Relaxed crystal structures

ZnTi3N2 (P63/mmc), relaxed in PBEsol:
{"group": "P6_3/mmc", "cell": {"a": 3.009, "c": 17.814}, "sites": [["Zn", "2b", 0, 0, 0.25], ["Ti", "2a", 0, 0, 0], ["Ti", "4f", "1/3", "2/3", 0.1276], ["N", "4f", "1/3", "2/3", 0.57]]}
